Relaxed structures from a DFT study of these cases:
- the reaction Hf(NMe2)2* + Cl* + HNMe2(g) → Hf(NMe2)3* + HCl(g) at a top Hf atom (originally bonded to 4 O and 3 Cl) on chlorinated monoclinic HfO2(-111), with 9.2 Cl per nm²
- the reaction Hf(NMe2)3* + Cl* → Hf vacancy + HfCl(NMe2)3(g) at a top Hf atom (originally bonded to 4 O and 3 Cl) on chlorinated monoclinic HfO2(-111), with 9.2 Cl per nm²
- the reaction Hf* + 4 Cl* → Hf vacancy + HfCl4(g) at a top Hf atom (originally bonded to 4 O and 3 Cl) on chlorinated monoclinic HfO2(-111), with 9.2 Cl per nm²
- the reaction Hf* + 4 Cl* + 3 HNMe2(g) → Hf vacancy + HfCl(NMe2)3(g) + 3 HCl(g) at a top Hf atom (originally bonded to 4 O and 3 Cl) on chlorinated monoclinic HfO2(-111), with 9.2 Cl per nm²
- a top Hf atom (originally bonded to 4 O and 3 Cl) carrying 2 NMe2 (the surface has 2 Cl fewer) on chlorinated monoclinic HfO2(-111), with 9.2 Cl per nm²
- a top Hf atom (originally bonded to 4 O and 3 Cl) carrying 3 NMe2 (the surface has 3 Cl fewer) on chlorinated monoclinic HfO2(-111), with 9.2 Cl per nm²

They can include metastable forms and reference structures, such as a clean host or a free molecule. Learned potentials proposed many of the starting structures, and made any amorphous part.

A slab (C6Cl21H18Hf36N3O60), relaxed in r2SCAN+rVV10 with the first 42 atoms held:
144
Lattice="11.8704 0 0 -4.9449 11.0328 0 0 0 30" pbc="T T F"
Cl 4.511 2.11 6
Cl -1.092 5.788 6.001
Cl 5.171 9.465 6
Cl -0.351 2.509 6.469
Cl 5.913 6.187 6.468
Cl 0.31 9.863 6.469
Cl 7.944 3.608 6.684
Cl 2.34 7.286 6.684
Cl -3.265 10.963 6.684
Cl 7.888 0.628 6.99
Cl 2.283 4.305 6.99
Cl -3.322 7.982 6.99
O 10.39 0.469 8.192
Hf 9.594 2.335 8.177
O 4.785 4.146 8.191
Hf 3.989 6.012 8.177
O -0.821 7.824 8.192
Hf -1.616 9.69 8.177
Hf 3.752 2.41 8.281
Hf -1.853 6.087 8.281
Hf 4.413 9.765 8.281
O 4.139 0.48 8.472
O -1.466 4.158 8.473
O 4.799 7.835 8.473
Hf 6.124 0.074 8.667
Hf 0.519 3.752 8.666
Hf 6.784 7.429 8.666
O 1.78 2.051 8.759
O 8.045 5.729 8.76
O 2.44 9.406 8.759
Hf 0.452 0.42 8.874
Hf 6.717 4.098 8.874
Hf 1.112 7.775 8.874
O 5.896 2.092 9.122
O 0.29 5.77 9.121
O 6.556 9.447 9.121
O -0.585 2.196 9.509
O 5.681 5.873 9.509
O 0.076 9.551 9.509
O 8.383 2.891 9.671
O 2.777 6.569 9.671
O -2.828 10.246 9.671
O 3.768 2.905 10.37
O -1.867 6.605 10.395
O 4.442 10.276 10.42
O 6.641 0.195 10.747
O 1.002 3.862 10.733
O 7.275 7.551 10.763
O 0.23 0.282 10.997
O 6.491 3.962 10.968
O 0.887 7.654 10.998
Hf 5.471 2 11.232
Hf -0.198 5.716 11.28
Hf 6.101 9.379 11.315
O 4.842 7.752 11.423
O 4.213 0.414 11.482
O -1.419 4.082 11.477
Hf 5.96 5.972 11.541
Hf -0.275 2.298 11.633
Hf 8.53 3.451 11.672
Hf 2.904 7.186 11.731
Hf 0.407 9.665 11.658
Hf -2.678 10.839 11.686
O 9.67 1.677 11.836
O 4.044 5.363 11.826
O -1.539 9.061 11.822
Hf 2.778 3.76 11.922
Hf 8.423 0.047 12.015
Hf -2.771 7.46 12.006
O 1.764 1.833 12.297
O 7.961 5.506 12.31
O 2.448 9.197 12.299
O 7.239 1.939 12.516
O 1.571 5.584 12.482
O -3.95 9.295 12.547
O 4.527 2.859 12.812
O -1.118 6.542 12.899
O 5.152 10.123 12.964
O -0.165 2.778 13.643
O 0.512 10.105 13.656
O 8.871 3.598 13.769
O 3.037 7.249 13.793
O -2.334 11.017 13.791
O 2.521 3.748 14.035
Cl 5.757 6.631 13.968
O -3.225 7.34 14.139
O 3.068 11.019 14.144
Hf 1.485 1.688 14.438
Hf 7.874 5.346 14.369
Hf 1.885 5.703 14.544
Hf 2.224 9.023 14.51
O 0.213 0.083 14.629
Hf 7.648 2.01 14.637
O 6.485 3.888 14.671
Hf -3.434 9.387 14.654
Hf 4.548 3.175 14.754
O -1.47 8.964 14.914
O 5.721 1.477 15.048
O 9.707 1.583 14.972
O 0.057 5.101 15.023
O 0.888 7.503 14.982
Hf 5.106 10.66 15.032
Hf -1.344 3.53 15.148
Hf -1.112 6.954 15.072
Hf -0.663 10.921 15.14
O 3.302 1.744 15.418
O -2.366 5.301 15.466
O 3.77 9.172 15.813
Cl 6.64 8.586 16.089
Cl 3.812 5.139 16.195
Cl 0.475 2.615 16.637
Cl 1.003 10.033 16.721
Cl 8.314 3.056 16.877
Cl -2.637 10.563 16.86
Cl -1.402 7.224 17.444
H 1.388 7.648 17.447
Cl 10.245 0.127 17.487
H 1.558 5.89 17.607
H 6.178 6.596 18.126
C 1.748 6.861 18.107
Hf 4.038 8.83 18.053
H 7.844 0.768 18.405
N 3.134 7.038 18.466
H 7.571 7.604 18.569
C 6.578 7.266 18.895
H 3.434 5.007 18.98
H 1.095 6.867 18.991
N 5.678 8.374 19.143
C 7.542 0.295 19.336
H 6.452 0.412 19.437
C 3.512 6.013 19.418
N 2.966 9.928 19.374
H 4.527 6.16 19.775
H 6.723 6.666 19.805
H 7.146 9.676 19.928
H 8.008 0.854 20.161
C 6.186 9.218 20.209
H 2.839 6.025 20.288
H 5.482 10.02 20.431
H 1.341 9.345 20.604
C 2.44 9.319 20.586
H 2.761 8.282 20.679
H 6.351 8.637 21.127
H 2.794 9.862 21.474

A molecule (C6ClH18HfN3), relaxed in r2SCAN+rVV10:
29
C6ClH18HfN3
Hf -0.525 0.232 -0.528
Cl -2.134 0.945 -2.145
N 1.324 0.194 -1.306
C 2.563 0.854 -0.967
C 1.429 -0.617 -2.507
H 2.438 1.451 -0.063
H 2.903 1.517 -1.775
H 3.367 0.127 -0.784
H 0.469 -1.097 -2.738
H 2.174 -1.416 -2.392
H 1.706 -0.016 -3.383
N -0.936 -1.612 0.148
C -2.277 -1.745 0.691
C -0.205 -2.858 0.152
H -2.259 -2.081 1.737
H -2.882 -2.458 0.115
H -2.804 -0.782 0.667
H -0.093 -3.252 1.171
H 0.793 -2.712 -0.263
H -0.717 -3.629 -0.441
N -0.489 1.462 1.057
C -0.706 1.272 2.472
C -0.26 2.853 0.705
H -0.876 0.217 2.69
H -1.576 1.842 2.829
H 0.162 1.603 3.058
H -0.107 2.962 -0.376
H -1.114 3.489 0.974
H 0.633 3.255 1.203
